Relaxed structures from a DFT study of an adlayer of atomic Mo on Si-terminated tetragonal MoSi2(112)

They can include metastable forms and reference structures, such as a clean host or a free molecule. Learned potentials proposed many of the starting structures, and made any amorphous part.

A slab (Mo48Si60), relaxed in rev-vdW-DF2 with the first 48 atoms held:
108
Lattice="12.8556 0 0 -3.222 9.6417 0 0 0 25" pbc="T T F"
Si 3.178 3.18 6
Si 9.606 3.18 6
Si -0.039 6.394 6
Si 6.389 6.394 6
Si 3.172 9.608 6
Si 9.6 9.608 6
Si 5.609 2.397 6.673
Si 12.036 2.397 6.673
Si 2.392 5.611 6.673
Si 8.82 5.611 6.673
Si -0.825 8.825 6.673
Si 5.603 8.825 6.673
Mo 1.581 1.583 7.321
Mo 8.009 1.583 7.321
Mo 4.793 4.797 7.321
Mo 11.22 4.797 7.321
Mo 1.576 8.011 7.321
Mo 8.004 8.011 7.321
Si 3.982 0.769 7.968
Si 10.41 0.769 7.968
Si 0.765 3.983 7.968
Si 7.193 3.983 7.968
Si 3.977 7.197 7.968
Si 10.404 7.197 7.968
Si 3.196 3.199 8.641
Si 9.624 3.199 8.641
Si -0.02 6.413 8.641
Si 6.407 6.413 8.641
Si 3.191 9.627 8.641
Si 9.619 9.627 8.641
Mo 5.597 2.385 9.289
Mo 12.024 2.385 9.289
Mo 2.38 5.599 9.289
Mo 8.808 5.599 9.289
Mo -0.836 8.813 9.289
Mo 5.591 8.813 9.289
Si 1.57 1.571 9.937
Si 7.997 1.571 9.937
Si 4.781 4.785 9.937
Si 11.209 4.785 9.937
Si 1.564 7.999 9.937
Si 7.992 7.999 9.937
Si 4 0.787 10.609
Si 10.428 0.787 10.609
Si 0.784 4.001 10.609
Si 7.212 4.001 10.609
Si 3.995 7.215 10.609
Si 10.423 7.215 10.609
Mo 3.184 3.183 11.276
Mo 9.611 3.188 11.271
Mo -0.025 6.406 11.296
Mo 6.39 6.402 11.258
Mo 3.185 9.602 11.279
Mo 9.607 9.625 11.274
Si 5.602 2.372 11.888
Si 12.015 2.39 11.935
Si 2.372 5.586 11.94
Si 8.803 5.607 11.903
Si -0.834 8.815 11.93
Si 5.583 8.8 11.912
Si 8.011 8.028 12.521
Si 1.579 1.606 12.594
Si 8.026 1.567 12.576
Si 4.803 4.776 12.566
Si 11.221 4.813 12.561
Si 1.596 8.024 12.59
Mo 4.017 0.791 13.211
Mo 10.427 0.804 13.229
Mo 0.775 4.019 13.247
Mo 7.227 3.998 13.164
Mo 3.997 7.183 13.238
Mo 10.413 7.243 13.226
Si -0.001 0.003 13.931
Si 6.383 6.395 13.933
Si 3.184 3.188 13.951
Si 9.567 3.175 13.955
Si -0.019 6.434 14.002
Si 3.206 9.565 13.953
Si 5.806 2.363 14.475
Si 8.78 5.717 14.541
Si 5.599 8.78 14.554
Si -0.799 8.86 14.623
Si 11.974 2.47 14.686
Si 2.465 5.605 14.702
Mo 11.132 4.92 15.115
Mo 8.005 8.119 15.073
Mo 8.059 1.434 15.241
Mo 1.5 1.653 15.226
Mo 4.987 4.674 15.16
Mo 1.627 8.061 15.234
Mo 3.96 1.364 15.939
Mo 7.616 3.941 15.969
Mo 10.481 0.754 16.074
Mo 0.77 4.126 16.092
Mo 4.295 6.983 16.088
Mo 10.289 7.262 16.168
Mo 10.174 3.149 16.649
Mo 7.258 6.271 16.634
Mo 0.128 0.013 16.73
Mo 3.132 3.964 16.72
Mo -0.177 6.498 16.828
Mo 3.087 9.549 16.761
Mo 5.872 2.426 17.026
Mo 5.457 8.829 17.098
Mo -0.415 8.956 17.065
Mo 2.164 6.329 17.333
Mo -0.333 2.247 17.377
Mo 9.508 5.435 17.534

A slab (Mo48Si60), relaxed in rev-vdW-DF2 with the first 48 atoms held:
108
Lattice="12.8556 0 0 -3.222 9.6417 0 0 0 25" pbc="T T F"
Si 3.178 3.18 6
Si 9.606 3.18 6
Si -0.039 6.394 6
Si 6.389 6.394 6
Si 3.172 9.608 6
Si 9.6 9.608 6
Si 5.609 2.397 6.673
Si 12.036 2.397 6.673
Si 2.392 5.611 6.673
Si 8.82 5.611 6.673
Si -0.825 8.825 6.673
Si 5.603 8.825 6.673
Mo 1.581 1.583 7.321
Mo 8.009 1.583 7.321
Mo 4.793 4.797 7.321
Mo 11.22 4.797 7.321
Mo 1.576 8.011 7.321
Mo 8.004 8.011 7.321
Si 3.982 0.769 7.968
Si 10.41 0.769 7.968
Si 0.765 3.983 7.968
Si 7.193 3.983 7.968
Si 3.977 7.197 7.968
Si 10.404 7.197 7.968
Si 3.196 3.199 8.641
Si 9.624 3.199 8.641
Si -0.02 6.413 8.641
Si 6.407 6.413 8.641
Si 3.191 9.627 8.641
Si 9.619 9.627 8.641
Mo 5.597 2.385 9.289
Mo 12.024 2.385 9.289
Mo 2.38 5.599 9.289
Mo 8.808 5.599 9.289
Mo -0.836 8.813 9.289
Mo 5.591 8.813 9.289
Si 1.57 1.571 9.937
Si 7.997 1.571 9.937
Si 4.781 4.785 9.937
Si 11.209 4.785 9.937
Si 1.564 7.999 9.937
Si 7.992 7.999 9.937
Si 4 0.787 10.609
Si 10.428 0.787 10.609
Si 0.784 4.001 10.609
Si 7.212 4.001 10.609
Si 3.995 7.215 10.609
Si 10.423 7.215 10.609
Mo 3.192 3.192 11.296
Mo 9.607 3.188 11.258
Mo -0.032 6.411 11.274
Mo 6.401 6.388 11.279
Mo 3.178 9.611 11.276
Mo 9.606 9.616 11.271
Si 5.588 2.372 11.94
Si 12.019 2.393 11.904
Si 2.383 5.601 11.93
Si 8.799 5.585 11.912
Si -0.846 8.818 11.935
Si 5.596 8.8 11.888
Si 11.228 4.814 12.521
Si 1.582 1.599 12.561
Si 8.019 1.562 12.566
Si 4.812 4.81 12.59
Si 1.574 8.034 12.594
Si 8.02 7.994 12.576
Mo 3.991 0.805 13.247
Mo 10.443 0.784 13.164
Mo 0.774 4.029 13.226
Mo 7.214 3.969 13.239
Mo 4.011 7.218 13.21
Mo 10.422 7.232 13.229
Si 9.601 3.181 13.931
Si -0.007 6.43 13.932
Si 3.198 3.22 14.002
Si 6.422 6.351 13.953
Si 3.179 9.616 13.952
Si 9.562 9.603 13.955
Si 11.996 2.503 14.541
Si 5.801 8.791 14.475
Si 2.418 5.647 14.621
Si 8.815 5.566 14.554
Si 5.682 2.392 14.703
Si -0.886 8.898 14.685
Mo 1.493 1.707 15.115
Mo -1.634 4.904 15.074
Mo 8.205 1.461 15.159
Mo 4.842 4.849 15.235
Mo 8.053 7.861 15.24
Mo 1.494 8.08 15.226
Mo 3.955 7.792 15.937
Mo 10.834 0.726 15.969
Mo 3.988 0.912 16.091
Mo 7.511 3.769 16.091
Mo -2.38 7.183 16.073
Mo 0.65 4.05 16.168
Mo 10.471 3.056 16.634
Mo -2.689 9.577 16.648
Mo 6.349 0.75 16.719
Mo 0.12 6.442 16.732
Mo 3.039 3.284 16.828
Mo 6.303 6.334 16.761
Mo 5.866 8.853 17.026
Mo 8.674 5.616 17.097
Mo 2.801 5.742 17.064
Mo 5.379 3.115 17.334
Mo -0.341 8.676 17.376
Mo -0.135 2.225 17.532

A slab (Mo48Si60), relaxed in rev-vdW-DF2 with the first 48 atoms held:
108
Lattice="12.8556 0 0 -3.222 9.6417 0 0 0 25" pbc="T T F"
Si 3.178 3.18 6
Si 9.606 3.18 6
Si -0.039 6.394 6
Si 6.389 6.394 6
Si 3.172 9.608 6
Si 9.6 9.608 6
Si 5.609 2.397 6.673
Si 12.036 2.397 6.673
Si 2.392 5.611 6.673
Si 8.82 5.611 6.673
Si -0.825 8.825 6.673
Si 5.603 8.825 6.673
Mo 1.581 1.583 7.321
Mo 8.009 1.583 7.321
Mo 4.793 4.797 7.321
Mo 11.22 4.797 7.321
Mo 1.576 8.011 7.321
Mo 8.004 8.011 7.321
Si 3.982 0.769 7.968
Si 10.41 0.769 7.968
Si 0.765 3.983 7.968
Si 7.193 3.983 7.968
Si 3.977 7.197 7.968
Si 10.404 7.197 7.968
Si 3.196 3.199 8.641
Si 9.624 3.199 8.641
Si -0.02 6.413 8.641
Si 6.407 6.413 8.641
Si 3.191 9.627 8.641
Si 9.619 9.627 8.641
Mo 5.597 2.385 9.289
Mo 12.024 2.385 9.289
Mo 2.38 5.599 9.289
Mo 8.808 5.599 9.289
Mo -0.836 8.813 9.289
Mo 5.591 8.813 9.289
Si 1.57 1.571 9.937
Si 7.997 1.571 9.937
Si 4.781 4.785 9.937
Si 11.209 4.785 9.937
Si 1.564 7.999 9.937
Si 7.992 7.999 9.937
Si 4 0.787 10.609
Si 10.428 0.787 10.609
Si 0.784 4.001 10.609
Si 7.212 4.001 10.609
Si 3.995 7.215 10.609
Si 10.423 7.215 10.609
Mo 3.179 3.188 11.258
Mo 9.62 3.192 11.296
Mo -0.027 6.388 11.279
Mo 6.396 6.411 11.274
Mo 3.178 9.616 11.271
Mo 9.606 9.611 11.276
Si 5.591 2.393 11.903
Si 12.016 2.372 11.94
Si 2.372 5.586 11.912
Si 8.81 5.6 11.93
Si -0.831 8.8 11.888
Si 5.582 8.818 11.936
Si 4.8 4.814 12.52
Si 1.592 1.562 12.566
Si 8.009 1.599 12.561
Si 11.24 4.81 12.589
Si 1.593 7.994 12.576
Si 8.002 8.034 12.593
Mo 4.016 0.784 13.164
Mo 10.419 0.805 13.247
Mo 0.786 3.969 13.238
Mo 7.201 4.029 13.226
Mo 3.994 7.232 13.228
Mo 10.439 7.218 13.21
Si 3.172 3.18 13.931
Si 6.422 6.429 13.932
Si 9.625 3.22 14.003
Si -0.005 6.351 13.953
Si 3.134 9.603 13.955
Si 9.608 9.616 13.951
Si 5.568 2.502 14.541
Si -0.627 8.791 14.476
Si 2.388 5.565 14.553
Si 8.845 5.647 14.622
Si -0.746 2.392 14.702
Si 5.543 8.899 14.686
Mo 7.92 1.707 15.114
Mo 4.794 4.904 15.073
Mo 1.777 1.46 15.16
Mo -1.588 4.85 15.233
Mo 1.627 7.861 15.24
Mo 7.923 8.081 15.225
Mo -2.472 7.789 15.937
Mo 4.406 0.724 15.969
Mo 10.415 0.913 16.091
Mo 1.085 3.77 16.089
Mo 4.049 7.183 16.071
Mo 7.077 4.048 16.168
Mo 4.045 3.055 16.633
Mo -0.08 0.75 16.717
Mo 6.55 6.44 16.729
Mo 3.743 9.577 16.65
Mo 9.467 3.284 16.827
Mo -0.121 6.332 16.76
Mo -0.56 8.847 17.027
Mo 2.253 5.614 17.096
Mo 9.228 5.742 17.066
Mo 11.808 3.115 17.332
Mo 6.09 8.674 17.375
Mo 6.293 2.221 17.533

A slab (Mo48Si60), relaxed in rev-vdW-DF2 with the first 48 atoms held:
108
Lattice="12.8556 0 0 -3.222 9.6417 0 0 0 25" pbc="T T F"
Si 3.178 3.18 6
Si 9.606 3.18 6
Si -0.039 6.394 6
Si 6.389 6.394 6
Si 3.172 9.608 6
Si 9.6 9.608 6
Si 5.609 2.397 6.673
Si 12.036 2.397 6.673
Si 2.392 5.611 6.673
Si 8.82 5.611 6.673
Si -0.825 8.825 6.673
Si 5.603 8.825 6.673
Mo 1.581 1.583 7.321
Mo 8.009 1.583 7.321
Mo 4.793 4.797 7.321
Mo 11.22 4.797 7.321
Mo 1.576 8.011 7.321
Mo 8.004 8.011 7.321
Si 3.982 0.769 7.968
Si 10.41 0.769 7.968
Si 0.765 3.983 7.968
Si 7.193 3.983 7.968
Si 3.977 7.197 7.968
Si 10.404 7.197 7.968
Si 3.196 3.199 8.641
Si 9.624 3.199 8.641
Si -0.02 6.413 8.641
Si 6.407 6.413 8.641
Si 3.191 9.627 8.641
Si 9.619 9.627 8.641
Mo 5.597 2.385 9.289
Mo 12.024 2.385 9.289
Mo 2.38 5.599 9.289
Mo 8.808 5.599 9.289
Mo -0.836 8.813 9.289
Mo 5.591 8.813 9.289
Si 1.57 1.571 9.937
Si 7.997 1.571 9.937
Si 4.781 4.785 9.937
Si 11.209 4.785 9.937
Si 1.564 7.999 9.937
Si 7.992 7.999 9.937
Si 4 0.787 10.609
Si 10.428 0.787 10.609
Si 0.784 4.001 10.609
Si 7.212 4.001 10.609
Si 3.995 7.215 10.609
Si 10.423 7.215 10.609
Mo 3.179 3.188 11.258
Mo 9.62 3.192 11.296
Mo -0.027 6.388 11.279
Mo 6.396 6.411 11.274
Mo 3.178 9.616 11.271
Mo 9.606 9.611 11.276
Si 5.592 2.393 11.903
Si 12.016 2.372 11.94
Si 2.372 5.586 11.912
Si 8.811 5.601 11.93
Si -0.831 8.8 11.888
Si 5.581 8.818 11.936
Si 4.8 4.814 12.52
Si 1.592 1.562 12.566
Si 8.01 1.599 12.562
Si 11.24 4.81 12.59
Si 1.592 7.994 12.576
Si 8.001 8.034 12.594
Mo 4.016 0.784 13.164
Mo 10.419 0.805 13.247
Mo 0.786 3.969 13.238
Mo 7.202 4.029 13.226
Mo 3.994 7.232 13.229
Mo 10.439 7.219 13.21
Si 3.172 3.181 13.933
Si 6.422 6.43 13.93
Si 9.625 3.22 14.003
Si -0.006 6.351 13.953
Si 3.133 9.603 13.956
Si 9.608 9.616 13.95
Si 5.568 2.503 14.539
Si -0.626 8.791 14.475
Si 2.387 5.566 14.554
Si 8.844 5.647 14.623
Si -0.746 2.391 14.703
Si 5.541 8.898 14.686
Mo 7.919 1.705 15.116
Mo 4.795 4.905 15.073
Mo 1.776 1.46 15.16
Mo -1.586 4.848 15.234
Mo 1.626 7.861 15.241
Mo 7.923 8.082 15.224
Mo -2.472 7.79 15.938
Mo 4.406 0.726 15.968
Mo 10.414 0.912 16.092
Mo 1.084 3.77 16.089
Mo 4.049 7.182 16.073
Mo 7.077 4.047 16.169
Mo 4.048 3.056 16.634
Mo -0.08 0.747 16.719
Mo 6.553 6.44 16.727
Mo 3.738 9.576 16.65
Mo 9.467 3.284 16.828
Mo -0.123 6.333 16.762
Mo -0.562 8.849 17.026
Mo 2.25 5.614 17.098
Mo 9.23 5.744 17.067
Mo 11.809 3.114 17.333
Mo 6.088 8.674 17.375
Mo 6.295 2.219 17.535
